Relaxed surfaces of HfMg13CuTaMo4N20 (P21)

Miller indices refer to the conventional cell with roughly a = 5.8 Å, b = 26.0 Å, c = 6.7 Å, beta = 90.0°. A slab's termination, or an adsorbate's site, needn't be the most stable one. Unless it was free, the lattice is the bulk crystal's, which may come from another functional.

A (100) slab (4 Cu, 4 Hf, 52 Mg, 16 Mo, 80 N and 4 Ta atoms), relaxed in r2SCAN:
160
Lattice="6.7436 0 0 0 26.0512 0 0 0 24.8887" pbc="T T F"
N 3.547 8.426 7.525
N 6.616 8.37 7.583
Mg 3.412 10.432 7.636
N 6.641 13.743 7.63
N 3.475 2.975 7.698
N 6.561 3.115 7.667
Mg 6.724 5.096 7.748
Mg 0.002 10.4 7.699
N 3.564 13.834 7.652
N 6.638 19.186 7.715
Hf 0.017 21.238 7.689
N 6.659 23.632 7.694
N 3.425 24.092 7.7
Mg 3.34 0.001 7.838
Mg 3.401 4.98 7.752
Mg 0.045 15.7 7.842
N 3.51 18.825 7.802
Mg 6.738 25.717 7.828
Mg 3.446 15.831 7.858
Mo 5.052 7.801 8.336
N 5.07 11.258 8.336
Cu 3.318 20.72 8.254
N 5.035 5.91 8.397
Mg 1.749 7.818 8.366
Mg 1.739 13.142 8.396
Mo 5.09 13.154 8.406
N 5.118 0.6 8.549
Mg 1.612 2.545 8.522
Mo 5.063 2.483 8.503
N 1.719 11.054 8.484
N 1.716 5.707 8.592
N 5.167 16.578 8.554
Mo 5.086 18.446 8.588
Mg 1.653 18.456 8.6
Ta 4.94 23.462 8.638
N 5.074 21.493 8.694
Mg 1.762 23.543 8.655
N 1.6 0.476 8.768
N 1.708 16.359 8.763
N 1.626 21.444 8.902
N 5.049 8.409 10.171
N 5.108 13.647 10.241
N 5.038 3.111 10.298
Mg 5.023 10.584 10.336
Mo 1.691 5.217 10.427
Mg 5.036 5.216 10.387
N 1.707 8.501 10.359
Ta 1.749 10.466 10.354
N 1.7 13.874 10.449
N 5.068 18.845 10.444
N 1.615 3.393 10.486
Mo 1.714 15.699 10.54
Mg 5.114 15.732 10.491
N 5.001 24.011 10.499
Mg 5.008 0.022 10.576
Mo 1.64 26.038 10.604
N 1.688 19.051 10.663
Mo 1.689 20.874 10.728
Mg 5.02 20.915 10.674
N 1.663 24.211 10.651
N 3.223 5.687 11.304
N 0.096 5.873 11.307
Cu 3.44 7.786 11.319
Hf 6.719 7.973 11.261
N 0.106 10.912 11.272
N 3.294 11.108 11.287
Mg 0 13.052 11.337
Mg 6.678 2.613 11.441
Mg 3.349 2.686 11.422
Mg 3.441 13.161 11.362
N 3.278 16.207 11.43
N 0.096 0.528 11.502
N 3.177 0.597 11.453
N 0.176 16.234 11.458
Mg 3.407 18.31 11.525
Mg 6.72 18.304 11.533
N 0.09 21.448 11.612
N 3.202 21.413 11.585
Mg 3.366 23.555 11.648
Mg 6.669 23.593 11.578
Mg 3.361 10.529 13.241
N 3.525 8.388 13.304
N 6.636 8.423 13.277
Mg 0.057 10.567 13.311
N 6.55 3.208 13.43
Mg 0.006 5.278 13.356
Mg 3.32 5.284 13.364
N 3.55 13.622 13.436
N 6.63 13.553 13.387
Mg 0.049 15.638 13.447
Mg 3.286 0.135 13.527
N 3.449 3.181 13.459
Mg 3.378 15.712 13.466
Mg 6.726 0.026 13.552
N 3.503 18.713 13.585
N 6.631 18.898 13.581
Cu 3.287 20.812 13.569
Hf 0.007 20.998 13.628
N 6.62 23.938 13.617
N 3.433 24.134 13.602
N 5.038 6.026 14.226
Mo 5.037 7.849 14.161
Mg 1.706 7.89 14.215
N 5.064 11.185 14.237
Mo 5.012 2.673 14.349
Mg 1.719 13.047 14.313
Mo 5.086 13.012 14.285
N 5.026 0.848 14.44
Mg 1.612 2.707 14.398
N 1.658 5.82 14.445
N 1.725 10.985 14.39
N 5.111 16.419 14.403
Mg 1.69 18.242 14.501
Mo 5.036 18.243 14.461
N 5.02 21.526 14.53
Ta 4.978 23.491 14.534
N 1.618 0.621 14.647
N 1.688 16.136 14.59
Mg 1.703 23.61 14.553
N 1.678 21.434 14.718
N 5.101 8.419 15.986
N 5.018 3.334 16.126
N 5.126 13.501 16.12
N 1.652 8.468 16.194
Mg 4.964 10.518 16.234
N 1.559 3.552 16.334
Mo 1.64 5.421 16.301
Mg 5.074 5.43 16.289
Ta 1.786 10.437 16.251
N 1.609 13.626 16.34
N 5.011 18.733 16.296
Mo 1.663 15.508 16.386
Mg 5.115 15.571 16.366
N 5.008 24.08 16.405
Mo 1.636 0.128 16.483
Mg 4.988 0.116 16.492
N 1.691 18.935 16.492
Mg 4.977 20.843 16.523
Cu 3.408 7.695 16.634
Mo 1.675 20.827 16.553
N 1.657 24.283 16.552
Mg 6.682 2.675 17.047
Mg 3.28 2.805 17.03
N 3.216 5.8 17.087
Mg 6.732 12.692 17.061
Mg 3.386 13.026 17.05
Mg 3.326 18.006 17.137
Mg 0.003 18.122 17.14
N 3.163 0.808 17.237
N 0.089 6.161 17.174
Hf 6.71 8.212 17.199
N 0.067 10.606 17.194
N 3.302 11.067 17.189
N 3.251 16.001 17.191
N 0.165 16.14 17.222
Mg 6.724 23.426 17.189
N 0.085 0.718 17.259
N 0.111 21.395 17.305
Mg 3.315 23.457 17.253
N 3.179 21.451 17.363
